Relaxed structures from a DFT study of an O vacancy near the interface of amorphous Al2O3 on amorphous InGaZnO4

They can include metastable forms and reference structures, such as a clean host or a free molecule. Learned potentials proposed many of the starting structures, and made any amorphous part.

A periodic cell (Al52Ga20In20O157Zn20, charge +1, net moment 1 μB), relaxed in r2SCAN:
269
Lattice="11 0 0 0 11 0 0 0 25.6374" pbc="T T T"
O 7.605 9.538 0.245
Ga 8.283 3.776 0.325
O 0.303 9.96 0.259
Zn 6.914 0.319 0.546
In 2.577 3.97 0.492
Zn 3.64 0.534 0.648
O 5.721 7.222 0.679
Ga 5.702 5.331 1.127
O 8.974 5.345 1.101
In 3.577 7.517 1.087
O 1.396 7.737 1.145
In 9.424 9.102 1.13
O 5.922 3.274 1.197
In 10.957 6.165 1.179
O 3.844 5.408 1.33
O 3.378 9.757 1.495
O 3.133 2.216 1.574
O 9.033 2.655 1.619
Zn 10.931 2.898 1.656
O 0.436 0.993 1.769
Zn 1.513 9.653 1.857
O 5.646 0.33 2.072
O 0.913 4.458 2.171
Ga 5.803 2.079 2.547
O 9.694 7.517 2.6
O 8.87 10.489 2.654
O 6.387 5.567 2.932
Zn 8.462 5.78 2.967
Ga 10.448 0.281 3.137
O 4.33 7.724 3.135
Ga 2.89 1.949 3.349
In 4.478 9.898 3.3
Zn 8.761 2.767 3.523
O 0.488 9.697 3.548
O 1.107 6.671 3.748
O 7.092 1.865 3.886
O 4.61 2.62 3.882
Ga 1.36 4.8 3.944
O 3.015 0.249 3.993
Ga 10.818 7.954 4.028
Zn 5.02 4.632 4.062
O 1.678 2.885 4.302
O 9.205 4.464 4.253
Zn 2.918 7.093 4.317
In 6.075 7.328 4.346
O 6.193 9.409 4.344
O 9.992 1.416 4.482
In 7.657 10.867 4.479
O 3.203 5.127 4.578
Zn 1.774 10.183 5.004
O 7.952 6.883 5.103
O 3.016 8.75 5.287
Ga 5.72 2.209 5.496
Zn 0.019 2.706 5.556
O 6.154 4.033 5.582
O 0.737 4.654 5.78
O 10.757 7.997 5.863
O 8.915 10.007 5.889
In 8.16 4.909 5.965
O 6.632 0.775 6.2
In 2.723 3.777 6.232
O 5.17 6.704 6.193
O 4.084 2.054 6.522
Zn 0.245 6.239 6.666
O 0.974 10.537 6.749
In 8.699 8.096 6.778
In 3.921 8.117 7.017
O 1.372 2.324 7.057
O 9.595 2.437 7.102
In 9.906 0.294 7.151
Zn 2.69 0.687 7.225
O 9.404 6.092 7.386
Zn 5.563 5.244 7.497
O 1.789 7.222 7.555
Ga 0.826 8.835 7.561
O 4.13 10.2 7.709
O 3.883 4.33 7.9
O 7.36 4.374 7.855
O 6.985 8.589 7.975
In 6.285 10.653 7.981
Ga 4.339 2.588 8.401
O 10.16 8.774 8.434
In 7.918 2.455 8.512
O 8.28 0.278 8.578
In 0.126 2.942 8.629
O 5.932 1.729 8.78
Zn 8.55 5.432 9.048
O 3.05 1.378 9.121
O 4.137 7.823 9.099
O 10.781 0.886 9.161
O 1.861 9.365 9.167
Zn 2.208 7.146 9.511
O 5.917 5.718 9.595
Ga 3.753 9.615 9.554
O 9.41 3.726 9.663
Zn 1.388 0.074 9.768
In 6.263 7.779 9.776
O 1.428 3.712 10.019
Ga 10.074 7.928 10.088
O 5.599 9.99 10.08
O 4.433 3.193 10.38
O 8.506 6.906 10.358
In 9.262 0.301 10.502
O 0.499 6.85 10.497
Ga 2.688 2.472 10.712
Ga 4.716 4.962 10.708
Zn 5.884 1.804 10.802
O 7.814 1.8 10.762
O 3.085 6.048 10.946
O 9.772 9.448 11.261
O 1.844 0.929 11.36
O 3.307 9.52 11.483
In 1.218 5.082 11.611
In 9.054 3.182 11.71
O 5.655 7.686 11.89
Zn 5.036 10.343 11.957
Zn 8.637 6.065 12.218
O 10.184 1.43 12.32
O 5.071 1.239 12.425
Ga 4.058 6.833 12.395
O 2.384 3.18 12.467
O 10.312 4.704 12.491
O 7.628 4.452 12.566
O 4.777 5.136 12.604
Ga 1.172 1.569 12.904
Ga 2.132 9.35 12.877
Ga 9.754 9.111 13.088
O 8.413 7.801 13.174
O 0.465 8.382 13.292
Ga 6.64 8.124 13.369
O 2.998 7.753 13.523
O 6.169 9.951 13.576
Zn 3.767 3.853 13.667
O 1.377 5.423 13.839
O 1.645 10.88 13.834
O 7.639 2.051 13.934
Ga 5.911 1.401 14.059
O 0.518 2.605 14.29
Al 7.395 3.928 14.257
Al 10.78 4.509 14.309
Al 0.7 6.998 14.372
O 9.57 10.339 14.439
In 9.588 1.484 14.497
O 5.517 3.193 14.775
O 10.125 6.272 14.784
O 9.193 3.74 14.915
O 5.571 7.857 14.913
O 7.2 5.631 15.027
Al 5.25 9.703 15.07
O 3.489 9.55 15.166
O 4.02 5.949 15.403
Al 3.445 7.671 15.356
O 2.956 3.626 15.593
Al 2.062 10.593 15.602
Al 8.672 6.433 15.825
O 1.758 7.11 15.755
Al 2.271 5.301 15.888
Al 1.254 2.65 16.039
Al 5.734 6.215 16.009
O 0.499 4.355 16.085
Al 9.746 9.737 16.145
O 2.251 1.205 16.172
O 8.767 8.213 16.178
O 0.534 9.871 16.32
Al 4.58 3.355 16.38
O 10.482 1.926 16.525
Al 9.691 3.581 16.735
O 5.73 9.751 16.749
O 8.323 10.586 16.84
O 5.67 4.623 17.034
O 8.798 5.167 17.121
Al 7.335 8.949 17.13
O 7.928 2.733 17.2
O 3.892 7.805 17.227
O 6.782 7.056 17.262
O 2.854 10.335 17.583
O 4.39 2.203 17.705
Al 7.266 4.3 17.688
O 2.463 5.355 17.693
Al 7.981 1.059 17.813
Al 4.318 9.405 17.812
Al 2.708 1.238 18.017
O 1.546 2.743 17.977
Al 1.048 9.742 18.065
Al 2.732 6.985 18.299
O 10.267 3.614 18.503
O 1.414 8.102 18.531
O 6.487 0.628 18.629
Al 1.159 4.455 18.582
O 10.265 9.288 18.605
Al 10.922 1.913 18.691
O 0.979 0.37 18.788
O 0.116 5.88 18.797
O 9.373 0.985 18.898
O 7.184 8.883 18.878
Al 7.279 7.052 19.066
Al 9.47 5.19 19.23
Al 10.742 7.588 19.244
Al 5.191 1.713 19.34
O 7.514 4.897 19.311
O 9.005 6.967 19.307
O 4.674 9.455 19.587
O 3.479 1.065 19.693
Al 9.48 10.425 19.735
O 3.49 6.856 19.889
Al 6.461 10.19 19.91
O 1.898 4.385 20.285
O 6.014 6.601 20.251
O 0.527 2.035 20.441
O 6.046 2.975 20.36
Al 1.009 0.308 20.721
Al 6.199 4.81 20.744
Al 4.882 7.916 20.74
O 8.037 10.527 20.689
O 2.174 9.923 20.802
O 5.579 0.554 20.866
O 9.829 4.835 20.937
Al 3.832 10.701 20.861
Al 2.979 5.611 21.022
O 0.187 7.585 20.967
O 10.528 10.424 21.099
Al 1.35 3.147 21.462
O 6.239 8.968 21.478
O 4.42 4.723 21.574
Al 6.631 1.827 21.782
Al 0.099 5.91 21.829
Al 1.722 8.298 21.767
O 3.643 8.303 22.005
O 8.303 2.466 22.224
O 1.868 6.378 22.153
Al 7.633 9.768 22.223
O 7.23 5.005 22.264
Al 8.911 4.317 22.386
O 1.044 0.584 22.528
O 2.751 2.575 22.452
O 0.478 4.081 22.644
O 3.892 0.046 22.695
Al 4.18 3.532 22.889
Al 10.661 10.339 22.895
O 9.1 9.17 23.019
O 6.994 0.236 23.056
O 5.667 2.606 23.071
O 9.808 6.056 23.079
Al 2.514 0.974 23.303
O 0.816 8.952 23.277
O 5.055 6.503 23.59
Al 4.154 7.957 23.643
Al 6.608 5.832 23.722
Al 5.348 10.89 23.697
Al 8.731 1.811 23.842
Al 9.286 7.553 23.793
O 10.028 0.614 24.175
O 9.338 3.629 24.196
O 7.592 7.244 24.219
Al 0.123 3.984 24.34
O 5.365 9.193 24.263
O 4.072 3.583 24.661
O 2.831 8.054 24.762
O 2.187 0.598 24.954
Al 5.734 2.763 24.98
Al 1.062 8.443 25.025
O 5.189 0.939 25.11
O 7.52 2.035 25.144
O 6.693 4.656 25.087
O 1.01 5.2 25.224
Al 6.563 8.287 25.236
O 10.278 7.724 25.256
O 0.591 2.623 25.364
Al 0.488 0.787 25.522

A periodic cell (Al52Ga20In20O157Zn20, charge +2), relaxed in HSE06:
269
Lattice="11 0 0 0 11 0 0 0 25.6374" pbc="T T T"
O 7.538 9.48 0.224
O 0.236 9.927 0.204
Ga 8.292 3.751 0.293
In 2.561 3.979 0.478
O 5.644 7.205 0.616
Zn 6.904 0.252 0.687
Zn 3.526 0.583 0.688
Ga 5.666 5.326 1.049
O 8.937 5.343 1.042
In 9.377 9.097 1.018
In 10.914 6.153 1.124
In 3.547 7.52 1.092
O 1.375 7.735 1.127
O 5.822 3.27 1.162
O 3.814 5.405 1.313
O 9.1 2.706 1.614
Zn 0.008 2.927 1.636
O 0.38 0.979 1.714
O 3.058 2.234 1.665
O 3.268 9.917 1.697
Zn 1.398 9.664 1.807
O 0.9 4.552 2.169
O 5.775 0.328 2.368
O 8.727 10.607 2.437
O 9.609 7.553 2.487
Ga 5.751 2.162 2.554
O 6.348 5.639 2.836
Zn 8.387 5.829 2.882
Ga 10.292 0.342 3.022
O 4.254 7.755 3.101
Ga 2.832 2.084 3.456
Zn 8.819 2.944 3.5
O 0.319 9.756 3.456
In 4.189 9.946 3.543
O 7.123 2.144 3.787
O 1.027 6.765 3.756
O 4.576 2.74 3.889
Zn 4.958 4.751 3.948
Ga 10.663 7.991 3.931
Ga 1.323 4.931 3.972
In 7.304 10.955 4.087
O 1.546 3.068 4.241
O 9.288 4.634 4.238
Zn 2.839 7.169 4.283
In 5.97 7.393 4.31
O 2.884 0.503 4.431
O 10.047 1.478 4.444
O 5.923 9.464 4.512
O 3.187 5.237 4.604
O 7.849 6.999 5.003
Zn 1.426 10.146 5.03
O 2.904 8.917 5.124
Ga 5.806 2.54 5.452
O 6.207 4.342 5.464
O 8.62 10.085 5.49
Zn 0.161 2.923 5.581
O 10.573 8.172 5.72
O 6.633 0.984 5.906
In 8.219 5.1 5.927
O 0.858 4.947 5.955
O 5.071 6.973 6.218
In 9.693 0.566 6.398
Zn 2.967 1.028 6.488
In 2.8 4.159 6.459
O 4.271 2.493 6.597
In 8.591 8.28 6.563
Zn 0.257 6.629 6.702
O 0.645 10.749 6.673
In 3.836 8.449 6.91
O 1.601 2.445 7.003
O 9.754 2.667 6.97
O 9.342 6.402 7.346
O 4.186 10.594 7.306
Zn 5.657 5.557 7.504
O 1.727 7.82 7.637
In 6.421 10.913 7.614
O 7.406 4.517 7.784
O 7.063 8.936 7.947
O 4.036 4.627 8.035
Ga 0.862 9.453 7.965
O 8.49 0.485 8.129
In 8.111 2.624 8.468
Ga 4.532 2.877 8.543
In 0.227 3.113 8.531
O 6.15 1.878 8.574
O 10.242 9.152 8.806
Zn 8.525 5.619 9.014
O 4.088 8.491 8.988
Ga 3.821 10.486 9.165
O 1.978 10.191 9.259
O 3.539 1.498 9.493
O 6.103 6.231 9.486
Zn 2.434 7.543 9.547
O 9.449 3.857 9.561
O 1.629 3.921 9.691
In 6.088 8.286 9.686
O 10.832 1.424 9.757
Zn 1.623 0.944 10.025
O 5.546 10.479 9.977
In 9.419 10.938 9.956
Ga 10.291 7.966 10.267
O 4.991 3.523 10.355
Zn 6.252 1.39 10.519
O 8.931 6.786 10.462
O 8.15 1.507 10.62
O 0.861 7.091 10.597
Ga 5.049 5.311 10.708
O 3.411 6.318 10.803
Ga 3.655 2.467 11.324
In 1.556 5.099 11.321
O 9.746 9.435 11.38
In 9.495 2.919 11.47
O 2.259 1.287 11.796
O 5.757 8.422 11.832
O 3.239 9.236 11.801
Zn 4.909 10.303 12.03
O 5.079 1.39 12.074
Zn 9.138 5.859 12.164
Ga 4.018 7.45 12.165
O 3.092 3.945 12.262
O 8.058 4.247 12.374
O 10.748 4.519 12.378
O 5.383 5.991 12.47
O 10.265 1.333 12.669
Ga 1.083 1.277 13.141
Ga 6.585 7.266 13.134
Ga 9.579 8.946 13.147
Ga 1.967 9.128 13.106
O 8.391 7.505 13.16
O 0.314 8.21 13.4
O 2.815 7.475 13.615
Ga 5.757 1.483 13.823
O 5.624 10.655 13.937
O 7.466 2.096 14.049
Al 7.794 3.878 14.045
O 1.55 10.67 14.016
Zn 3.562 4.226 14.058
Al 10.996 4.254 14.245
O 1.531 5.221 14.183
O 0.909 2.623 14.332
Al 0.752 6.814 14.403
O 9.436 10.162 14.512
In 9.394 1.291 14.582
O 10.168 6.027 14.698
O 5.718 7.805 14.71
O 4.904 2.741 14.78
O 9.379 3.53 14.803
O 7.248 5.451 14.856
Al 5.188 9.459 15.074
O 3.42 9.294 15.24
O 4.106 5.809 15.338
Al 3.342 7.443 15.428
Al 8.732 6.253 15.739
Al 2.05 10.399 15.779
O 2.835 3.585 15.927
Al 5.786 5.945 15.947
O 1.67 6.98 15.908
Al 1.278 2.492 16.127
Al 1.98 5.154 16.09
O 8.778 7.997 16.203
Al 9.71 9.546 16.194
O 2.269 1.039 16.284
O 0.399 4.178 16.261
O 10.472 1.742 16.416
O 0.478 9.709 16.423
Al 4.451 3.089 16.468
Al 9.732 3.41 16.721
O 5.674 9.543 16.746
O 5.708 4.332 16.887
O 8.275 10.368 16.892
O 8.739 4.948 16.997
Al 7.284 8.734 17.103
O 7.952 2.492 17.151
O 6.73 6.84 17.193
O 3.848 7.603 17.273
Al 7.273 4.048 17.62
O 2.794 10.129 17.642
Al 7.941 0.855 17.843
O 4.322 2.013 17.847
O 2.372 5.243 17.835
Al 4.284 9.21 17.83
Al 2.648 1.054 18.135
O 1.463 2.558 18.087
Al 0.976 9.559 18.164
Al 2.692 6.856 18.39
O 10.169 3.42 18.54
O 1.349 7.925 18.638
O 6.442 0.45 18.661
Al 1.092 4.287 18.666
O 10.208 9.101 18.681
Al 10.874 1.76 18.8
O 7.091 8.659 18.849
O 0.932 0.205 18.861
O 9.346 0.807 18.91
O 0.025 5.685 18.869
Al 7.207 6.841 19.017
O 7.456 4.669 19.253
Al 9.393 4.987 19.285
O 8.921 6.756 19.295
Al 10.655 7.395 19.293
Al 5.134 1.497 19.426
O 4.634 9.274 19.606
O 3.416 0.85 19.802
Al 9.453 10.266 19.775
Al 6.418 9.985 19.908
O 3.472 6.712 19.96
O 5.973 6.4 20.228
O 1.857 4.246 20.346
O 5.984 2.79 20.423
O 0.476 1.894 20.52
Al 6.149 4.628 20.739
O 7.99 10.336 20.681
Al 0.981 0.167 20.774
Al 4.872 7.739 20.765
O 2.094 9.757 20.838
O 5.551 0.351 20.91
Al 3.788 10.454 20.945
O 9.757 4.672 20.988
O 0.085 7.426 21.017
Al 2.942 5.469 21.074
O 10.477 10.323 21.146
Al 1.315 3.014 21.511
O 6.231 8.778 21.483
O 4.382 4.569 21.612
Al 6.585 1.661 21.815
Al 1.651 8.162 21.769
Al 0.053 5.763 21.856
O 3.625 8.271 21.991
O 1.835 6.291 22.166
Al 7.578 9.639 22.239
O 8.231 2.355 22.259
O 7.161 4.878 22.265
Al 8.826 4.187 22.416
O 2.705 2.446 22.492
O 1.009 0.446 22.575
O 0.479 4.01 22.656
O 3.862 10.939 22.763
Al 4.146 3.376 22.908
Al 10.609 10.232 22.926
O 9.057 9.081 23.048
O 6.98 0.135 23.079
O 5.598 2.4 23.126
O 9.769 5.925 23.116
Al 2.476 0.857 23.326
O 0.769 8.837 23.276
O 5.02 6.48 23.537
Al 4.136 7.946 23.631
Al 6.556 5.774 23.684
Al 9.265 7.45 23.778
Al 5.33 10.871 23.763
Al 8.659 1.71 23.869
O 9.978 0.551 24.188
O 9.303 3.536 24.192
O 7.559 7.171 24.19
O 5.354 9.155 24.24
Al 0.081 3.952 24.333
O 4.043 3.501 24.672
O 2.838 8.084 24.788
O 2.136 0.551 24.982
Al 5.705 2.685 25.016
Al 1.041 8.399 25.01
O 6.662 4.617 25.065
O 5.177 0.845 25.25
O 7.488 1.983 25.199
O 0.984 5.163 25.206
O 10.259 7.668 25.231
Al 6.531 8.23 25.186
O 0.584 2.6 25.34
Al 0.422 0.772 25.487

A periodic cell (Al52Ga20In20O157Zn20, charge +2), relaxed in HSE06:
269
Lattice="11 0 0 0 11 0 0 0 25.6374" pbc="T T T"
O 7.577 9.499 0.229
O 0.266 9.935 0.213
Ga 8.296 3.781 0.312
In 2.584 3.994 0.485
Zn 6.911 0.27 0.636
O 5.679 7.206 0.596
Zn 3.534 0.588 0.677
In 3.579 7.551 1.048
Ga 5.685 5.338 1.074
O 8.973 5.356 1.076
O 1.4 7.738 1.106
In 9.411 9.102 1.052
O 5.856 3.273 1.17
In 10.952 6.164 1.159
O 3.833 5.434 1.288
O 3.066 2.255 1.631
O 9.088 2.711 1.617
Zn 10.994 2.918 1.615
O 3.342 9.838 1.567
O 0.401 0.986 1.722
Zn 1.463 9.667 1.811
O 0.922 4.504 2.185
O 5.821 0.314 2.315
O 9.656 7.561 2.526
O 8.821 10.582 2.499
Ga 5.824 2.137 2.553
O 6.387 5.616 2.859
Zn 8.445 5.823 2.934
Ga 10.385 0.324 3.081
O 4.315 7.746 3.063
Ga 2.869 2.056 3.426
In 4.301 9.921 3.434
Zn 8.854 2.893 3.521
O 0.419 9.751 3.486
O 1.056 6.751 3.706
O 7.173 2.07 3.808
O 4.622 2.704 3.868
Zn 5.029 4.703 3.985
Ga 1.373 4.911 3.955
Ga 10.738 8.013 3.961
O 2.935 0.381 4.118
In 7.397 10.917 4.123
Zn 2.871 7.171 4.208
O 9.297 4.577 4.28
In 6.009 7.358 4.315
O 1.686 3.049 4.375
O 6.024 9.415 4.432
O 10.134 1.475 4.494
O 3.243 5.246 4.548
O 7.89 6.946 5.03
Zn 1.631 10.221 5.007
O 2.979 8.856 5.127
Ga 5.744 2.419 5.471
O 6.206 4.217 5.531
Zn 0.13 3.009 5.65
O 8.719 10.08 5.555
O 10.63 8.16 5.761
O 6.587 0.88 5.911
O 0.877 4.938 5.873
In 8.204 5.04 5.956
O 5.148 6.889 6.228
In 2.828 4.07 6.318
In 9.806 0.55 6.478
O 4.169 2.346 6.558
In 8.642 8.24 6.597
Zn 0.28 6.565 6.681
O 0.855 10.759 6.713
In 3.856 8.319 6.909
O 9.759 2.621 7.041
Zn 2.773 0.993 7.098
O 1.532 2.576 7.167
O 9.394 6.324 7.347
O 4.197 10.438 7.319
Zn 5.652 5.479 7.551
O 1.744 7.688 7.63
In 6.409 10.822 7.632
O 7.436 4.483 7.849
Ga 0.863 9.324 7.902
O 3.994 4.539 7.964
O 7.102 8.842 7.975
O 8.459 0.419 8.132
In 8.129 2.57 8.478
Ga 4.489 2.793 8.481
O 6.12 1.867 8.567
O 10.237 9.057 8.744
In 0.308 3.01 8.781
Zn 8.635 5.538 9.013
O 4.14 8.319 9.006
O 3.373 1.312 9.177
Ga 3.857 10.275 9.166
O 2.009 9.87 9.297
O 10.953 1.089 9.473
O 6.031 6.127 9.554
Zn 2.376 7.499 9.563
O 9.529 3.775 9.653
In 6.147 8.184 9.726
O 5.584 10.378 9.938
In 9.372 10.915 9.964
Zn 1.628 0.568 10.109
O 1.663 3.667 10.221
Ga 10.243 7.923 10.242
O 4.718 3.48 10.33
O 8.829 6.794 10.43
Zn 6.168 1.352 10.48
O 8.108 1.532 10.548
O 0.783 7.014 10.638
Ga 4.93 5.267 10.733
O 3.326 6.304 10.869
Ga 3.157 2.775 11.122
O 9.712 9.401 11.357
In 9.227 2.947 11.64
O 2.286 1.262 11.749
In 1.456 5.19 11.686
O 3.192 9.295 11.796
O 5.707 8.353 11.913
O 5.075 1.301 12.009
Ga 3.982 7.512 12.131
Zn 4.877 10.332 12.073
Zn 8.954 5.896 12.167
O 7.83 4.334 12.422
O 10.3 1.317 12.513
O 3.03 3.989 12.488
O 10.506 4.559 12.453
O 5.267 5.91 12.558
Ga 1.081 1.337 13.072
Ga 9.514 8.963 13.14
Ga 1.931 9.153 13.123
O 8.29 7.555 13.163
Ga 6.497 7.157 13.293
O 0.264 8.249 13.455
Ga 5.928 1.535 13.616
O 2.827 7.526 13.597
O 7.727 1.915 13.678
Zn 4.276 4.432 13.824
O 1.51 10.727 13.993
O 5.589 10.755 14.025
Al 7.468 3.796 14.067
O 1.319 5.339 14.051
O 0.711 2.619 14.31
O 5.738 3.259 14.313
Al 10.785 4.339 14.293
In 9.517 1.324 14.513
Al 0.568 6.888 14.533
O 9.434 10.194 14.495
O 10.027 6.099 14.828
O 5.506 7.822 14.795
O 9.174 3.592 14.86
O 7.096 5.649 14.895
Al 5.122 9.552 15.122
O 3.354 9.351 15.252
O 4.012 5.787 15.354
Al 3.351 7.496 15.361
O 2.871 3.517 15.785
Al 2.064 5.121 15.786
Al 8.574 6.33 15.826
Al 1.994 10.443 15.76
O 1.696 6.941 15.905
Al 1.246 2.518 16.076
Al 5.682 6.112 16.052
O 0.408 4.22 16.201
O 8.726 8.089 16.223
Al 9.669 9.619 16.18
O 2.216 1.056 16.309
O 10.424 1.791 16.435
O 0.446 9.725 16.414
Al 9.622 3.44 16.704
O 5.641 9.585 16.786
O 8.242 10.444 16.9
O 8.643 4.99 17.043
O 5.551 4.55 17.094
Al 7.275 8.837 17.143
O 7.852 2.558 17.173
Al 3.942 3.751 17.168
O 6.746 6.943 17.239
O 3.885 7.585 17.23
Al 7.17 4.101 17.676
O 2.598 5.077 17.731
O 2.773 10.14 17.658
Al 4.249 9.212 17.845
Al 7.868 0.919 17.853
O 1.433 2.594 18.047
O 4.163 2.285 18.074
Al 2.591 1.077 18.16
Al 0.978 9.575 18.157
Al 2.695 6.809 18.302
O 10.149 3.461 18.503
Al 1.071 4.284 18.598
O 1.368 7.911 18.552
O 6.356 0.516 18.661
O 10.228 9.131 18.701
O 0.904 0.241 18.829
Al 10.828 1.785 18.759
O 0.078 5.715 18.767
O 9.298 0.847 18.899
O 7.139 8.743 18.892
Al 7.237 6.923 19.05
Al 9.396 5.012 19.248
O 7.459 4.692 19.303
O 8.956 6.779 19.264
Al 10.683 7.417 19.254
Al 5.069 1.552 19.503
O 4.63 9.276 19.603
O 3.364 0.814 19.825
Al 9.423 10.303 19.769
O 3.47 6.699 19.889
Al 6.392 10.05 19.929
O 5.989 6.442 20.229
O 1.852 4.273 20.289
O 0.467 1.931 20.478
O 5.99 2.818 20.456
Al 0.97 0.197 20.748
O 7.967 10.424 20.694
Al 6.171 4.66 20.76
Al 4.881 7.76 20.752
O 2.047 9.745 20.801
O 5.515 0.383 20.931
O 9.786 4.709 20.954
Al 2.942 5.488 21.042
O 0.106 7.43 20.973
Al 3.751 10.419 20.964
O 10.458 10.37 21.133
Al 1.313 3.041 21.479
O 6.231 8.816 21.476
O 4.381 4.597 21.588
Al 6.604 1.68 21.836
Al 0.065 5.787 21.842
Al 1.635 8.18 21.758
O 3.628 8.31 21.955
O 1.849 6.312 22.143
Al 7.576 9.675 22.24
O 8.254 2.384 22.261
O 7.184 4.912 22.271
Al 8.852 4.227 22.402
O 1.019 0.476 22.54
O 2.712 2.482 22.465
O 0.485 4.033 22.642
O 3.838 10.938 22.765
Al 4.155 3.41 22.9
Al 10.608 10.265 22.912
O 9.059 9.106 23.03
O 6.961 0.157 23.076
O 5.61 2.442 23.123
O 9.779 5.963 23.088
Al 2.473 0.895 23.313
O 0.756 8.855 23.259
O 5.038 6.503 23.476
Al 4.149 7.963 23.602
Al 6.57 5.801 23.694
Al 9.278 7.481 23.777
Al 5.316 10.881 23.754
Al 8.701 1.765 23.876
O 9.994 0.569 24.178
O 9.318 3.579 24.189
O 7.575 7.197 24.185
O 5.365 9.166 24.237
Al 0.1 3.964 24.331
O 4.054 3.53 24.662
O 2.834 8.073 24.734
O 2.139 0.577 24.965
Al 5.715 2.706 25.013
Al 1.046 8.409 25.002
O 6.677 4.644 25.075
O 5.177 0.871 25.226
O 7.504 2.005 25.183
O 0.996 5.165 25.222
O 10.27 7.681 25.233
Al 6.559 8.258 25.19
O 0.569 2.6 25.328
Al 0.435 0.774 25.496
